Relaxed structures: R-3m Bi2Te2S(0001) on R-3m NaLuS2(0001)

3 cells of Bi2Te2S(0001) on 4 of NaLuS2(0001), with [1-100] along [1-210]; the film is strained by +4.8% and +4.8% in the plane and −7.0% along its normal. The learned potential PET-MAD placed the film on the substrate, for up to three pairs of terminations. DFT then relaxed up to 6 Å on each side of the interface, with the rest of the substrate held and the rest of the film rigid, and the same atoms of each slab alone.

The interface (18 Bi, 12 Lu, 12 Na, 33 S and 18 Te atoms), relaxed in r2SCAN+rVV10:
93
Lattice="-7.7297 0 0 3.8648 -6.6941 0 0 0 60.48" pbc="T T F"
Na -1.958 -3.361 6.794
Na -3.891 -0.014 6.794
S -3.872 -4.465 8.204
S 0.003 -4.46 8.163
S -5.805 -1.118 8.204
S -1.93 -1.113 8.163
Lu -1.957 -5.589 9.69
Lu 1.946 -5.572 9.662
Lu -3.889 -2.242 9.69
Lu 0.013 -2.224 9.662
S 0.012 -6.685 11.158
S 1.918 -3.354 11.164
S -1.921 -3.338 11.158
S -0.014 -0.007 11.164
Na -3.865 -4.463 12.94
Na 0 -4.463 12.94
Na -5.797 -1.116 12.94
Na -1.932 -1.116 12.94
S -1.932 -5.578 14.731
S 1.932 -5.578 14.731
S -3.865 -2.231 14.731
S 0 -2.231 14.731
Lu -1.932 -3.347 16.209
Lu 1.932 -3.347 16.209
Lu -3.865 0 16.209
Lu 0 0 16.209
S -3.865 -4.463 17.687
S 0 -4.463 17.687
S -5.797 -1.116 17.687
S -1.932 -1.116 17.687
Na -1.932 -5.578 19.478
Na 1.932 -5.578 19.478
Na -3.865 -2.231 19.478
Na 0 -2.231 19.478
S -3.857 -6.693 21.257
S -1.945 -3.353 21.258
S -5.785 -3.343 21.252
S -3.874 -0.015 21.258
Lu 0.016 -4.457 22.729
Lu -1.916 -1.111 22.741
Lu -3.884 -4.477 22.762
Lu -5.817 -1.132 22.763
S -1.928 -5.581 24.189
S 1.929 -5.579 24.196
S -3.867 -2.237 24.22
S -0.001 -2.241 24.197
Na 0.018 -6.688 25.73
Na -1.923 -3.354 25.73
Te -5.738 -3.336 28.028
Te -1.87 -1.122 28.135
Te -1.858 -5.575 28.163
Bi -4.482 -5.519 29.797
Bi -0.507 -3.366 29.802
Bi -4.444 -1.187 29.802
S 0.749 -5.544 31.383
S -3.206 -3.361 31.382
S -7.024 -1.105 31.407
Bi -1.87 -5.572 33.057
Bi -5.735 -3.341 33.057
Bi -1.871 -1.109 33.057
Te -4.444 -5.572 34.725
Te -0.579 -3.34 34.725
Te -4.444 -1.109 34.725
Te 0.713 -5.569 37.613
Te -3.151 -3.338 37.613
Te -7.016 -1.106 37.613
Bi -1.864 -5.569 39.28
Bi -5.729 -3.338 39.28
Bi -1.864 -1.107 39.28
S -4.442 -5.57 40.906
S -0.577 -3.339 40.906
S -4.442 -1.108 40.906
Bi 0.706 -5.572 42.532
Bi -3.159 -3.341 42.532
Bi -7.024 -1.109 42.532
Te -1.867 -5.572 44.2
Te -5.732 -3.34 44.2
Te -1.867 -1.109 44.2
Te -4.44 -5.569 47.089
Te -0.575 -3.338 47.089
Te -4.44 -1.106 47.089
Bi 0.713 -5.569 48.755
Bi -3.152 -3.338 48.755
Bi -7.017 -1.107 48.755
S -1.858 -5.568 50.38
S -5.722 -3.337 50.38
S -1.858 -1.105 50.38
Bi -4.445 -5.568 52.036
Bi -0.58 -3.336 52.036
Bi -4.445 -1.105 52.036
Te 0.712 -5.571 53.703
Te -3.153 -3.34 53.703
Te -7.018 -1.108 53.703

The strained slab of R-3m Bi2Te2S(0001) alone (18 Bi, 9 S and 18 Te atoms), relaxed in r2SCAN+rVV10:
45
Lattice="-7.7297 0 0 3.8648 -6.6941 0 0 0 40.32" pbc="T T F"
Te -1.869 -5.585 7.351
Te -5.734 -3.354 7.351
Te -1.869 -1.123 7.351
Bi -4.448 -5.587 9.028
Bi -0.583 -3.355 9.028
Bi -4.448 -1.124 9.028
S 0.707 -5.587 10.671
S -3.158 -3.355 10.671
S -7.022 -1.124 10.671
Bi -1.875 -5.588 12.309
Bi -5.739 -3.356 12.309
Bi -1.875 -1.125 12.309
Te -4.448 -5.587 13.976
Te -0.583 -3.356 13.976
Te -4.448 -1.124 13.976
Te 0.709 -5.585 16.865
Te -3.156 -3.353 16.865
Te -7.02 -1.122 16.865
Bi -1.868 -5.585 18.532
Bi -5.733 -3.353 18.532
Bi -1.868 -1.122 18.532
S -4.446 -5.586 20.158
S -0.581 -3.354 20.158
S -4.446 -1.123 20.158
Bi 0.702 -5.588 21.784
Bi -3.163 -3.356 21.784
Bi -7.028 -1.125 21.784
Te -1.871 -5.587 23.451
Te -5.736 -3.356 23.451
Te -1.871 -1.124 23.451
Te -4.444 -5.585 26.34
Te -0.579 -3.353 26.34
Te -4.444 -1.122 26.34
Bi 0.709 -5.585 28.007
Bi -3.156 -3.353 28.007
Bi -7.021 -1.122 28.007
S -1.862 -5.583 29.631
S -5.727 -3.352 29.631
S -1.862 -1.121 29.631
Bi -4.449 -5.583 31.287
Bi -0.584 -3.352 31.287
Bi -4.449 -1.12 31.287
Te 0.708 -5.586 32.954
Te -3.157 -3.355 32.954
Te -7.022 -1.124 32.954
